Relaxed point defects in VNbB2 (Cmcm)

Each is one defect in a periodic cell, named by the atoms that it adds and removes. Nearby atoms may have rearranged, and its site needn't be the most stable one. Unless it was free, the lattice is the bulk crystal's, which may come from another functional.

Cu in place of one Nb atom (B40CuNb19V20), relaxed in r2SCAN:
80
Lattice="0 0 -9.8945 0 10.3993 0 7.9456 -5.1997 4.9473" pbc="T T T"
B 0.003 0.853 -9.557
V 1.562 -0.545 -8.656
Nb 1.589 2.381 -8.656
V 0.003 4.679 -8.657
Cu 0.003 7.451 -8.657
B 3.172 0.834 -7.764
B 0.003 0.853 -7.756
B 1.574 6.036 -7.765
B 3.175 -0.846 -7.08
B 1.596 4.356 -7.079
B 0.002 9.614 -7.051
Nb 4.764 -2.389 -6.184
V 1.593 0.531 -6.178
V 4.773 0.515 -6.181
Nb 0.003 2.829 -6.184
Nb 3.187 2.811 -6.182
V 0.003 5.724 -6.191
V 3.179 5.715 -6.185
Nb 1.572 8.024 -6.187
B 3.174 -0.85 -5.286
B 6.357 -0.844 -5.287
B 1.593 4.36 -5.287
B 4.777 4.353 -5.286
B 0.003 9.573 -5.284
B 3.192 0.849 -4.603
B 6.378 0.836 -4.601
B 0.003 0.863 -4.602
B 1.592 6.049 -4.607
B 4.78 6.033 -4.602
Nb 6.363 -2.819 -3.709
V 1.595 -0.511 -3.709
V 4.773 -0.515 -3.709
Nb 1.597 2.393 -3.709
Nb 4.793 2.405 -3.709
V 0.003 4.682 -3.71
V 3.178 4.679 -3.709
V 6.39 4.654 -3.709
Nb 0.003 7.59 -3.709
Nb 3.182 7.583 -3.709
B 3.192 0.849 -2.816
B 6.378 0.836 -2.818
B 0.003 0.863 -2.817
B 1.592 6.049 -2.811
B 4.78 6.033 -2.816
B 3.174 -0.85 -2.132
B 6.357 -0.843 -2.131
B 1.593 4.36 -2.132
B 4.777 4.353 -2.133
B 0.003 9.573 -2.134
Nb 4.764 -2.389 -1.234
V 1.593 0.531 -1.24
V 4.773 0.515 -1.238
Nb 0.003 2.829 -1.235
Nb 3.188 2.811 -1.237
Nb 6.38 2.824 -1.24
V 0.003 5.723 -1.228
V 3.179 5.714 -1.234
V 6.359 5.731 -1.231
Nb 1.571 8.024 -1.231
B 0.003 9.613 -0.367
B 3.175 -0.846 -0.339
B 6.359 -0.84 -0.339
B 4.778 4.35 -0.339
B 1.596 4.356 -0.34
B 3.172 0.834 0.345
B 6.36 0.849 0.34
B 1.574 6.036 0.346
B 4.76 6.049 0.344
Nb 6.355 -2.806 1.238
V 4.774 -0.521 1.238
Nb 4.77 2.383 1.238
V 3.178 4.685 1.238
V 6.356 4.688 1.238
Nb 3.159 7.604 1.238
B 6.359 0.849 2.136
B 4.76 6.049 2.132
B 6.359 -0.84 2.815
B 4.778 4.35 2.815
Nb 6.381 2.824 3.716
V 6.359 5.731 3.707

Cu in place of one V atom (B40CuNb20V19), relaxed in r2SCAN:
80
Lattice="0 0 -9.8945 0 10.3993 0 7.9456 -5.1997 4.9473" pbc="T T T"
B 0 0.856 -9.559
V 1.588 -0.522 -8.658
Nb 1.604 2.376 -8.658
Cu 0 4.669 -8.658
Nb 0 7.543 -8.658
B 3.179 0.846 -7.763
B 0 0.856 -7.756
B 1.614 6.051 -7.752
B 3.176 -0.843 -7.083
B 1.622 4.356 -7.091
B 0 9.555 -7.084
Nb 4.768 -2.386 -6.184
V 1.588 0.518 -6.184
V 4.767 0.519 -6.181
Nb 0 2.825 -6.215
Nb 3.178 2.813 -6.184
V 0 5.712 -6.207
V 3.179 5.718 -6.187
Nb 1.589 8.013 -6.183
B 3.168 -0.842 -5.294
B 6.324 -0.844 -5.278
B 1.592 4.355 -5.291
B 4.77 4.356 -5.285
B 0 9.556 -5.29
B 0 0.843 -4.607
B 3.166 0.85 -4.607
B 6.331 0.852 -4.616
B 1.585 6.04 -4.614
B 4.767 6.046 -4.605
Nb 6.341 -2.823 -3.71
V 1.588 -0.52 -3.71
V 4.71 -0.521 -3.71
Nb 1.584 2.391 -3.71
Nb 4.761 2.38 -3.71
V 0 4.683 -3.71
V 3.176 4.681 -3.71
V 6.357 4.678 -3.71
Nb 0 7.588 -3.71
Nb 3.169 7.584 -3.71
B 0 0.843 -2.814
B 3.166 0.85 -2.814
B 6.331 0.852 -2.805
B 1.585 6.04 -2.807
B 4.767 6.046 -2.816
B 3.168 -0.842 -2.127
B 6.324 -0.844 -2.143
B 1.592 4.355 -2.13
B 4.77 4.356 -2.136
B 0 9.556 -2.131
Nb 4.768 -2.386 -1.237
V 1.588 0.518 -1.237
V 4.767 0.519 -1.239
Nb 0 2.825 -1.206
Nb 3.178 2.813 -1.237
Nb 6.356 2.813 -1.236
V 0 5.712 -1.214
V 3.179 5.718 -1.234
V 6.358 5.717 -1.236
Nb 1.589 8.013 -1.238
B 3.176 -0.843 -0.338
B 6.354 -0.845 -0.344
B 1.622 4.356 -0.33
B 4.778 4.358 -0.347
B 0 9.555 -0.337
B 3.179 0.846 0.342
B 6.36 0.84 0.334
B 1.614 6.051 0.331
B 4.78 6.05 0.34
Nb 6.362 -2.809 1.237
V 4.77 -0.518 1.237
Nb 4.776 2.384 1.237
V 3.236 4.679 1.237
V 6.358 4.68 1.237
Nb 3.184 7.58 1.237
B 6.36 0.84 2.14
B 4.78 6.05 2.134
B 6.354 -0.845 2.817
B 4.778 4.358 2.821
Nb 6.356 2.813 3.709
V 6.358 5.717 3.71

Cu in place of one B atom (B39CuNb20V20), relaxed in r2SCAN:
80
Lattice="0 0 -9.8945 0 10.3993 0 7.9456 -5.1997 4.9473" pbc="T T T"
Cu 0 0.917 -9.608
V 0 4.68 -8.652
Nb 0 7.584 -8.65
V 1.639 -0.567 -8.64
Nb 1.639 2.444 -8.62
B 3.179 0.842 -7.759
B 1.59 6.049 -7.759
B 0 0.858 -7.644
B 3.189 -0.849 -7.071
B 1.586 4.367 -7.068
B 0 9.553 -7.08
Nb 4.772 -2.39 -6.187
V 1.599 0.512 -6.172
V 4.765 0.523 -6.183
Nb 0 2.823 -6.17
Nb 3.176 2.808 -6.176
V 0 5.728 -6.179
V 3.184 5.721 -6.184
Nb 1.592 8.013 -6.177
B 3.188 -0.849 -5.285
B 6.355 -0.839 -5.292
B 1.593 4.362 -5.283
B 4.754 4.35 -5.294
B 0 9.546 -5.277
B 0 0.837 -4.598
B 3.186 0.842 -4.608
B 6.357 0.848 -4.608
B 1.593 6.047 -4.609
B 4.778 6.039 -4.605
Nb 6.307 -2.755 -3.673
V 1.596 -0.524 -3.715
V 4.776 -0.519 -3.71
Nb 1.592 2.386 -3.715
Nb 4.767 2.39 -3.71
V 6.306 4.633 -3.693
V 0 4.687 -3.717
V 3.182 4.684 -3.711
Nb 0 7.584 -3.715
Nb 3.179 7.581 -3.715
B 0 0.841 -2.795
B 3.194 0.842 -2.828
B 6.356 0.849 -2.812
B 1.591 6.046 -2.817
B 4.766 6.042 -2.811
B 3.199 -0.859 -2.143
B 6.36 -0.832 -2.121
B 1.602 4.369 -2.14
B 4.757 4.351 -2.124
B 0 9.544 -2.145
V 1.667 0.494 -1.289
Nb 0 2.888 -1.301
Nb 4.77 -2.392 -1.229
V 4.761 0.521 -1.237
Nb 3.173 2.809 -1.239
Nb 6.354 2.813 -1.23
V 0 5.729 -1.24
V 3.181 5.723 -1.236
V 6.346 5.712 -1.225
Nb 1.597 8.009 -1.246
B 0 9.439 -0.366
B 3.191 -0.849 -0.347
B 6.352 -0.838 -0.336
B 1.591 4.361 -0.345
B 4.758 4.351 -0.338
B 3.168 0.84 0.342
B 6.353 0.847 0.339
B 1.588 6.048 0.339
B 4.76 6.042 0.339
Nb 6.354 -2.814 1.232
V 4.763 -0.516 1.236
Nb 4.767 2.381 1.232
V 3.17 4.681 1.237
V 6.349 4.676 1.233
Nb 3.179 7.589 1.237
B 6.355 0.847 2.13
B 4.751 6.042 2.12
B 6.343 -0.831 2.808
B 4.746 4.341 2.804
Nb 6.348 2.809 3.702
V 6.279 5.693 3.658
